Relaxed crystal structures

Hf7N8 (P-1), relaxed in r2SCAN+rVV10:
{"group": "P-1", "cell": {"a": 5.488, "b": 5.506, "c": 6.365, "alpha": 89.98, "beta": 73.1, "gamma": 80.29}, "sites": [["Hf", "1a", 0, 0, 0], ["Hf", "2i", 0.0046, 0.5014, 0.7422], ["Hf", "2i", 0.4791, 0.7506, 0.1339], ["Hf", "2i", 0.4936, 0.7643, 0.6232], ["N", "2i", 0.2495, 0.6229, 0.9349], ["N", "2i", 0.2579, 0.6097, 0.437], ["N", "2i", 0.2589, 0.1346, 0.6951], ["N", "2i", 0.2618, 0.1305, 0.1743]]}

Hf4ZnN2 (R-3m), relaxed in r2SCAN+rVV10:
{"group": "R-3m", "cell": {"a": 3.213, "c": 35.92}, "sites": [["Zn", "3a", 0, 0, 0], ["Hf", "6c", 0, 0, 0.273], ["Hf", "6c", 0, 0, 0.1307], ["N", "6c", 0, 0, 0.4281]]}

Hf2N (P-3m1), relaxed in r2SCAN+rVV10:
{"group": "P-3m1", "cell": {"a": 3.215, "c": 5.152}, "sites": [["N", "1a", 0, 0, 0], ["Hf", "2d", "1/3", "2/3", 0.2481]]}

Hf4ZnN2 (R-3m), relaxed in r2SCAN:
{"group": "R-3m", "cell": {"a": 3.222, "c": 36.039}, "sites": [["Zn", "3a", 0, 0, 0], ["Hf", "6c", 0, 0, 0.2728], ["Hf", "6c", 0, 0, 0.1307], ["N", "6c", 0, 0, 0.4281]]}

Hf9Mo4Co (P63/mmc), relaxed in r2SCAN+rVV10:
{"group": "P6_3/mmc", "cell": {"a": 8.633, "c": 8.358}, "sites": [["Hf", "6h", 0.5422, 0.0844, 0.25], ["Hf", "12k", 0.2021, 0.4042, 0.0589], ["Mo", "2a", 0, 0, 0], ["Mo", "6h", 0.8887, 0.7774, 0.25], ["Co", "2c", "1/3", "2/3", 0.25]]}
